Relaxed structures: amorphous Si20P10Te50S20

A learned potential made each cell by melting and quenching, and DFT then relaxed it at 0 K.

A cell of the glass, with its volume free (10 P, 20 S, 20 Si and 50 Te atoms), relaxed in r2SCAN+rVV10:
100
Lattice="14.727 0 0 0 14.727 0 0 0 14.727" pbc="T T T"
S 6.298 5.098 0.123
Si 6.469 2.979 0.437
Te 2.584 9.278 0.503
Te 10.758 14.478 0.563
Te 14.269 7.449 0.702
Te 8.871 9.366 0.851
S 9.833 5.841 1.044
Te 0.501 11.562 1.033
P 4.599 1.851 1.129
Si 7.881 5.117 1.568
Te 3.495 6.814 1.688
Te 13.233 9.78 1.753
S 7.967 3.041 1.994
Te 12.41 2.485 2.125
Te 1.179 2.775 2.065
S 7.191 12.599 2.058
P 3.592 3.532 2.236
Si 9.218 7.397 2.375
Si 1.133 6.813 2.622
Si 7.836 10.681 2.693
S 3.649 12.699 2.667
Te 13.048 13.311 2.771
P 5.765 0.983 2.855
S 7.425 6.498 3.132
Si 5.562 11.998 3.34
S 5.952 9.921 3.454
Si 0.566 4.739 3.562
Te 12.767 4.822 3.556
S 10.678 7.793 3.895
Si 4.359 14.308 3.909
Si 4.461 2.406 3.995
S 9.237 11.066 4.26
Te 0.427 12.409 4.443
Te 0.615 8.37 4.536
S 3.092 0.981 4.91
Te 11.619 14.311 4.931
S 5.452 3.972 5.007
Si 9.668 9.196 5.178
S 5.577 13.087 5.19
Te 9.996 2.511 5.366
P 1.664 4.597 5.574
P 7.83 1.201 5.66
Te 4.426 7.198 6.02
Te 13.875 1.511 6.133
Si 1.913 6.826 6.104
S 8.029 8.298 6.214
Si 6.865 3.137 6.424
Te 8.766 4.755 6.566
S 10.898 9.723 6.816
Te 13.853 13.055 6.765
Te 14.439 4.047 7.062
Te 4.349 9.679 7.245
Te 8.206 14.596 7.747
Si 9.162 9.013 7.9
Te 14.499 9.822 7.87
Te 1.559 11.995 7.966
Te 11.558 1.798 8.25
Te 5.073 0.297 8.282
Te 2.255 0.535 8.364
Te 1.062 7.401 8.437
Te 5.602 2.99 8.6
P 7.866 10.604 8.84
S 9.817 7.415 9.189
Te 5.935 9.088 9.449
Te 2.151 4.408 9.47
Te 9.032 1.936 9.592
S 10.719 11.655 9.934
Te 4.32 6.008 10.397
P 13.65 13.052 10.462
Te 13.079 1.906 10.628
Si 9.077 10.52 10.734
Te 13.306 8.978 10.866
Te 7.538 5.001 11.041
Te 1.837 0.727 11.094
Si 9.574 8.291 11.139
Si 12.43 11.309 11.228
P 12.107 14.423 11.241
Te 10.227 4.25 11.303
S 4.924 12.957 11.286
Te 0.306 4.958 11.47
Te 8.518 14.031 11.657
Si 0.72 13.303 11.848
S 1.812 11.454 12.043
Te 4.813 2.218 12.103
Te 7.51 7.439 12.346
Te 3.116 7.441 12.377
Te 11.467 7.888 12.734
Si 5.09 14.537 12.731
Te 8.07 11.48 12.818
Si 3.696 12.139 12.826
P 7.155 2.163 13.172
S 11.951 11.635 13.29
Si 12.237 13.775 13.432
Te 10.237 2.479 13.529
Te 1.981 5.26 13.673
P 7.145 14.725 13.664
Te 4.972 10.329 14.054
S 3.555 13.858 14.089
Te 14.685 14.235 14.121
Te 12.849 3.205 14.198

A cell of the glass, with its volume free (10 P, 20 S, 20 Si and 50 Te atoms), relaxed in r2SCAN+rVV10:
100
Lattice="14.6752 0 0 0 14.6752 0 0 0 14.6752" pbc="T T T"
Si 10.964 0.343 0.077
Te 12.574 7.675 0.082
Te 12.644 10.488 0.227
S 8.071 11.986 0.195
S 8.881 0.774 0.304
Te 4.321 13.078 0.678
Te 0.409 6.993 0.846
Te 3.91 8.831 1.028
Te 0.63 1.475 1.4
Si 12.834 1.405 1.815
S 11.922 14.132 1.785
Te 5.015 2.493 1.949
Te 8.444 5.153 1.868
Te 11.602 5.033 2.101
Te 14.558 10.871 2.152
Te 14.395 4.921 2.626
Te 9.044 7.853 2.638
Te 6.469 10.097 2.662
Te 3.249 4.364 2.933
Si 4.874 12.039 2.974
Te 1.481 14.18 3.236
Te 11.956 2.729 3.81
Te 8.43 13.555 3.882
Te 12.449 10.957 4.063
Te 4.955 6.228 4.155
Te 2.809 11.213 4.169
Te 8.498 10.839 4.46
Te 1.305 8.243 4.554
Te 5.773 13.738 4.644
Te 8.55 2.892 4.891
Te 8.706 7.172 5.239
Te 2.589 0.808 5.297
Te 12.969 14.659 5.252
Te 14.652 5.854 5.362
Te 11.526 6.69 5.516
Si 3.361 7.407 5.745
Te 6.037 3.144 6.133
Te 4.862 9.345 6.367
Si 13.292 11.227 6.411
P 0.459 12.532 6.561
Te 0.008 1.465 6.721
P 6.765 0.966 7.178
S 11.379 11.849 7.241
Si 9.341 3.155 7.288
S 11.509 3.124 7.447
P 2.793 5.998 7.49
Si 11.229 5.266 7.586
P 13.558 9.304 7.581
Te 1.988 10.926 7.756
Te 8.047 12.705 7.818
Te 6.344 7.508 7.867
P 9.026 5.284 8.079
P 0.83 6.708 8.178
Si 0.097 14.005 8.203
Si 11.672 10.122 8.467
Te 4.791 0.445 8.597
S 9.955 8.821 8.593
P 8.057 1.901 8.704
P 12.518 6.402 9.046
Si 4.3 6.632 9.041
Te 5.648 12.419 9.017
P 14.343 5.07 9.178
P 0.107 10.219 9.236
Te 2.601 3.212 9.35
Te 9.412 14.545 9.354
S 13.175 13.975 9.633
S 1.734 14.183 9.601
Si 1.028 8.247 9.876
Te 4.98 4.397 10.098
Te 9.346 4.429 10.462
S 11.892 10.578 10.549
Te 3.41 8.412 10.618
Si 10.214 9.286 10.658
Si 11.341 5.94 10.917
Si 0.103 14.576 10.927
S 14.42 1.964 11.385
Si 14.473 5.586 11.402
S 8.687 10.584 11.408
S 6.751 7.577 11.472
S 14.464 7.714 11.561
Si 1.699 2.82 11.687
S 10.507 7.652 11.97
Te 2.087 11.471 12.065
S 12.628 4.915 12.294
Si 7.264 9.418 12.44
S 1.401 4.755 12.569
S 6.816 13.906 12.552
S 5.534 10.639 12.675
Te 10.892 13.478 12.783
Te 3.125 1.309 13.114
Te 0.443 13.46 13.137
Si 6.872 6.889 13.517
Si 8.57 13.736 13.738
Te 8.428 4.903 13.754
Te 5.242 2.986 13.907
Si 6.219 12.298 13.866
Te 1.71 9.724 14.207
S 7.859 8.61 14.325
S 12.045 2.158 14.62
Te 4.618 6.381 14.562

A cell of the glass, with its volume free (10 P, 20 S, 20 Si and 50 Te atoms), relaxed in r2SCAN+rVV10:
100
Lattice="14.756 0 0 0 14.756 0 0 0 14.756" pbc="T T T"
Te 4.908 1.734 0.013
Te 12.069 8.509 0.014
Si 10.729 4.715 0.129
Te 5.586 12.807 0.118
Te 1.018 1.361 0.19
S 2.782 4.768 0.439
Te 12.493 13.556 0.594
Si 0.98 5.893 0.733
Te 9.245 10.669 0.675
S 1.187 8.004 0.935
Te 12.079 2.805 1.089
Si 1.689 3.375 1.651
Te 5.081 10.64 1.723
Te 11.34 6.572 1.807
Te 10.272 12.835 2.026
Te 0.881 14.247 2.209
P 3.424 14.003 2.279
S 0.208 4.769 2.38
P 4.295 1.256 2.476
Te 5.662 4.605 2.786
Te 7.44 7.637 2.896
Si 1.684 8.256 3.011
S 3.706 7.52 3.078
Te 10.59 1.202 3.429
P 2.611 2.345 3.389
Te 7.767 2.899 3.545
S 1.575 10.323 3.543
P 7.081 0.392 3.686
Te 8.813 9.991 3.846
S 12.863 10.631 3.978
Te 5.783 11.688 4.193
S 0.147 7.529 4.306
P 3.922 13.534 4.403
Si 3.911 3.834 4.458
S 10.658 4.734 4.502
Si 14.636 9.629 4.68
Si 3.98 6.942 5.129
Si 5.421 0.347 5.226
P 7.677 6.929 5.227
Te 8.964 14.334 5.217
Si 10.732 2.788 5.414
S 2.663 5.289 5.469
Si 9.543 5.817 5.946
Te 2.01 13.264 5.892
Si 12.566 11.381 5.98
P 5.88 6.113 6.105
Si 8.793 8.84 6.083
Te 13.003 13.871 6.098
S 10.574 7.631 6.347
Te 4.708 2.448 6.374
S 3.659 8.63 6.408
S 12.536 2.601 6.541
P 9.154 2.2 6.953
Te 10.245 11.103 7.039
Te 14.34 10.012 7.15
Te 6.018 13.68 7.258
Si 5.369 7.855 7.483
Si 11.172 1.644 7.934
Te 7.146 9.58 7.919
Te 9.121 4.596 8.062
P 11.454 14.149 8.069
Te 3.502 14.234 8.357
S 1.391 7.418 8.57
Te 0.432 1.536 8.927
S 3.037 4.103 9.189
Te 11.457 9.582 9.206
S 4.865 6.91 9.323
Te 3.341 10.436 9.66
Te 6.692 2.331 9.777
Si 3.067 7.948 9.824
Te 14.714 12.499 9.765
Si 12.712 14.034 9.966
Si 1.229 3.556 10.14
Te 11.479 2.625 10.241
S 14.366 4.942 10.18
Si 0.602 6.81 10.443
Te 8.779 0.248 10.534
Te 6.845 13.043 10.645
P 13.506 1.241 10.782
Te 4.676 0.864 10.937
Si 3.807 3.313 11.049
Te 7.865 8.068 11.004
Te 9.692 10.139 11.214
Te 13.527 8.292 11.379
S 2.352 7.076 11.653
Te 11.036 13.28 11.691
Te 5.815 4.532 11.995
S 1.946 3.222 12.125
Te 0.947 13.613 12.145
Te 4.194 11.036 12.257
S 11.391 5.328 12.907
Si 12.973 6.722 13.317
Te 7.818 11.972 13.308
Te 1.711 11.334 13.406
Te 11.396 0.769 13.749
S 14.692 5.49 13.681
Te 7.948 7.432 13.75
Te 5.306 6.818 13.887
Te 8.315 4.156 14.308
Te 7.631 1.342 14.598

A cell of the glass, with its volume free (10 P, 20 S, 20 Si and 50 Te atoms), relaxed in r2SCAN+rVV10:
100
Lattice="14.7924 0 0 0 14.7924 0 0 0 14.7924" pbc="T T T"
Te 9.947 13.917 0.015
Te 6.505 0.253 0.24
Te 1.176 0.234 0.394
Te 1.143 10.848 0.667
Si 11.691 8.531 0.788
S 12.113 10.632 0.846
Te 5.45 12.52 0.828
Te 13.41 14.168 1.183
S 13.58 7.809 1.496
S 7.281 6.177 1.58
Si 9.449 6.234 1.551
Si 13.887 9.909 1.81
Te 4.336 9.479 1.865
Te 5.06 2.791 1.952
Te 1.272 4.332 2.091
S 10.069 8.189 2.154
Te 10.619 4.487 2.835
Si 2.445 10.928 2.814
Te 8.123 10.706 2.925
Te 3.747 5.096 2.991
Te 6.591 12.981 3.394
Te 1.222 1.975 3.596
Te 7.248 2.923 3.591
S 2.821 12.876 3.618
Si 5.997 9.385 3.772
Te 13.298 1.683 3.881
S 13.864 10.55 3.864
Te 1.488 7.519 4.194
Si 1.072 9.964 4.418
S 6.329 7.409 4.573
Te 10.486 13.729 5.089
Te 12.157 7.692 5.22
Te 9.766 10.47 5.169
Te 5.92 1.162 5.391
Te 10.363 1.728 5.486
Te 10.52 5.531 5.511
S 5.223 10.336 5.497
Si 2.348 12.715 5.73
Te 14.558 6.636 6.153
S 1.492 10.837 6.312
Te 0.946 14.748 6.285
Si 5.747 8.426 6.357
Te 12.841 2.358 6.603
Te 3.728 2.846 6.675
Te 8.327 12.855 6.686
Te 4.339 13.3 7.205
S 4.149 7.577 7.467
Te 12.877 13.237 7.451
Si 2.994 0.627 7.613
Te 7.482 0.574 7.649
S 7.428 8.626 7.62
Te 7.638 4.415 7.832
Te 1.055 3.582 7.942
P 11.515 11.228 7.943
Te 13.079 9.362 8.533
Te 11.36 5.898 8.709
P 6.385 10.123 8.741
Te 10.061 3.551 9.111
Si 4.52 8.853 9.18
S 2.925 10.281 9.432
Te 0.175 12.906 9.385
S 2.878 0.736 9.752
Te 5.973 3.513 9.81
S 1.453 7.216 9.885
Te 9.638 9.239 10.039
Si 1.657 2.501 10.115
Si 10.764 11.481 10.052
Si 13.883 10.902 10.395
Te 9.192 13.387 10.523
Te 12.564 1.636 10.593
P 7.39 10.07 10.734
S 8.04 6.638 10.756
Si 1.955 9.054 10.888
P 4.653 7.512 11.007
P 2.916 3.99 11.286
P 0.075 1.653 11.54
Si 7.461 4.71 11.469
Si 1.578 5.822 11.528
Si 6.724 8.092 11.586
S 12.224 11.435 11.624
P 9.638 4.018 11.654
S 14.322 5.275 11.8
S 0.315 9.96 11.884
Te 5.628 0.162 12.361
P 3.53 8.793 12.44
Te 4.138 12.668 12.576
Te 1.614 13.956 12.684
Te 9.289 1.858 12.878
Si 14.731 3.467 12.858
Si 11.81 1.513 13.043
Te 8.795 12.181 12.98
S 6.381 4.775 13.315
Te 11.001 7.761 13.298
Te 2.346 3.388 13.683
Te 2.465 6.896 13.671
S 6.895 8.297 13.721
P 12.242 14.151 13.767
P 9.739 5.795 14.138
Si 7.54 6.334 14.252
Te 12.869 3.292 14.516

A cell of the glass, with its volume free (10 P, 20 S, 20 Si and 50 Te atoms), relaxed in r2SCAN+rVV10:
100
Lattice="14.7592 0 0 0 14.7592 0 0 0 14.7592" pbc="T T T"
S 3.108 3.202 0.196
S 3.094 6.441 0.168
Te 3.52 14.156 0.313
Si 4.483 4.835 0.373
Te 10.815 8.384 0.352
Si 4.503 1.667 0.769
Si 4.03 8.246 0.846
Te 6.564 8.283 0.785
Te 0.368 9.559 0.776
Te 14.205 0.748 1.21
Te 1.302 13.645 2.115
Te 12.636 7.327 2.17
Si 10.86 1.827 2.268
S 7.677 13.519 2.371
Te 5.815 4.786 2.504
S 8.798 2.262 2.631
S 3.461 8.534 2.91
S 4.328 11.839 3.088
S 10.924 14.594 3.072
Te 5.084 2.159 3.177
Te 10.017 10.176 3.306
Si 8.848 0.26 3.352
Si 14.031 2.077 3.362
S 12.125 3.099 3.421
S 9.129 6.41 3.422
Te 13.865 11.678 3.41
Te 0.909 3.99 3.465
P 4.604 13.855 3.747
Si 10.788 7.783 3.776
P 5.345 8.532 3.919
Si 6.757 13.464 4.308
Si 5.177 10.668 4.668
P 2.048 1.325 4.917
P 14.697 0.615 4.999
Te 1.006 10.527 5.026
Te 11.548 11.563 5.114
S 7.987 0.122 5.314
Te 14.016 6.987 5.45
S 6.898 11.657 5.428
Si 8.591 6.615 5.47
Si 0.059 4.564 5.79
Te 3.201 13.953 5.791
P 11.574 7.593 5.94
P 4.44 8.065 5.908
S 8.137 8.66 5.901
S 6.844 5.688 6.289
S 3.989 10.127 6.396
P 10.404 5.827 6.545
S 13.219 3.511 6.745
Si 13.988 1.498 6.943
Si 6.464 7.751 6.892
Si 2.251 2.329 6.997
S 1.878 4.468 6.969
Te 0.406 12.061 7.292
Te 4.65 1.566 7.608
Te 9.656 11.787 7.699
Te 11.975 0.26 7.866
S 0.857 1.349 8.308
S 1.245 8.477 8.371
Te 9.779 6.915 8.745
P 12.557 9.599 8.668
Si 14.72 10.138 8.891
Te 6.509 8.423 9.267
Si 11.607 11.591 9.294
P 13.159 13.328 9.285
Te 4.242 6.03 9.53
Te 4.705 10.985 9.455
Te 7.729 12.875 9.523
Te 12.45 6.068 9.611
Te 2.878 13.318 9.841
Te 8.033 5.017 10.033
Te 5.408 2.43 10.15
Si 1.226 7.615 10.35
P 12.271 8.429 10.542
Te 9.227 0.235 10.556
Te 2.787 3.81 10.563
Te 0.307 5.333 10.887
S 0.201 10.761 10.965
Te 13.305 1.923 11.189
S 10.76 11.398 11.251
Si 12.884 14.199 11.393
Si 14.335 8.752 11.463
Te 3.42 7.714 11.552
Te 4.003 0.223 11.664
Te 9.582 3.627 11.741
Si 10.739 13.453 11.888
Te 5.292 10.872 12.146
Te 6.473 13.333 12.329
Te 0.999 1.493 12.384
Te 6.973 7.502 12.92
Te 6.205 4.62 13.228
Te 14.465 13.479 13.224
Te 10.375 6.12 13.32
Te 14.612 7.537 13.661
Te 6.492 1.769 14.008
Te 12.464 4.545 14.26
Te 2.825 10.115 14.325
Te 10.25 13.286 14.339
Te 11.36 1.99 14.514
Te 12.558 11.719 14.587

A cell of the glass, with its volume free (10 P, 20 S, 20 Si and 50 Te atoms), relaxed in r2SCAN+rVV10:
100
Lattice="14.8271 0 0 0 14.8271 0 0 0 14.8271" pbc="T T T"
S 5.758 3.609 0.103
Si 3.72 4.203 0.245
Te 6.1 7.345 0.23
S 9.737 9.569 0.202
Te 12.672 13.973 0.466
Te 9.15 4.552 0.621
Te 11.844 6.528 0.845
Te 14.358 7.774 0.837
Si 3.221 12.668 0.793
Te 13.226 11.213 0.902
Si 6.769 5.118 1.216
Te 14.602 2.909 1.325
S 1.657 12.286 2.178
S 4.689 13.389 2.214
Te 2.673 3.529 2.514
Te 6.855 9.969 2.539
Te 4.116 9.393 2.899
Te 11.693 14.35 2.984
P 14.734 8.603 3.124
Te 8.691 1.399 3.337
Te 9.949 3.808 3.273
Te 2.98 6.104 3.543
Si 3.137 12.895 3.623
Te 5.945 2.197 3.651
Te 6.349 4.875 3.72
Te 11.406 10.609 3.971
Te 14.344 14.234 4.093
Si 0.662 6.812 4.243
S 14.328 5.005 4.434
Si 12.913 8.635 4.428
S 11.516 7.017 4.484
Te 7.449 11.848 4.466
Te 7.887 7.892 4.571
Te 2.59 0.04 5.072
Te 3.509 10.88 5.156
Te 13.063 1.739 5.577
Si 12.705 5.716 5.672
Te 14.227 12.031 5.771
Si 8.215 9.962 5.985
P 1.164 7.912 6.15
Te 11.221 3.826 6.396
Te 9.604 14.698 6.419
P 13.933 8.791 6.488
Te 10.623 10.366 6.636
Te 8.8 6.471 6.908
Te 7.382 3.059 7.134
Te 1.902 12.806 7.16
Te 4.301 6.094 7.275
P 0.645 6.139 7.366
Te 0.118 2.441 7.476
P 13.345 6.869 7.522
Te 6.94 14.137 7.528
S 7.101 9.804 7.821
Te 4.97 3.622 8.327
Si 8.259 8.176 8.625
Te 10.948 13.588 8.563
Te 1.373 10.505 8.918
P 8.729 1.998 8.968
Te 4.258 13.461 8.963
Te 14.389 0.377 9.207
P 11.939 0.955 9.326
Si 1.492 6.598 9.408
Te 3.697 7.801 9.375
P 7.069 0.676 9.646
Te 13.73 11.349 9.695
S 9.967 8.85 9.757
S 1.645 4.604 10.243
S 7.206 7.187 10.219
Te 3.134 0.502 10.652
S 0.115 7.442 10.818
Te 12.523 4.54 10.914
P 8.328 14.262 11.031
Te 8.7 3.378 11.07
Si 0.019 5.381 11.396
Si 8.679 8.231 11.351
P 11.773 0.636 11.531
Si 9.576 1.139 11.899
Te 4.397 11.771 11.887
S 7.551 9.797 12.245
Si 12.823 2.456 12.336
Te 14.577 11.922 12.275
Te 10.677 12.111 12.271
S 0.09 1.938 12.362
S 9.566 6.852 12.713
S 12.396 8.804 12.704
Si 3.996 14.098 12.706
Si 7.491 14.446 13.149
Si 12.579 10.853 13.325
S 0.374 5.322 13.506
Si 8.902 10.851 13.514
S 5.578 0.479 13.569
S 2.862 2.857 13.666
Si 0.776 3.254 13.882
S 9.026 0.913 13.953
Si 10.829 8.065 13.956
S 2.473 14.111 14.226
Te 3.458 6.634 14.42
Te 3.896 10.584 14.411
Te 7.46 12.473 14.742
Te 12.103 2.502 14.768
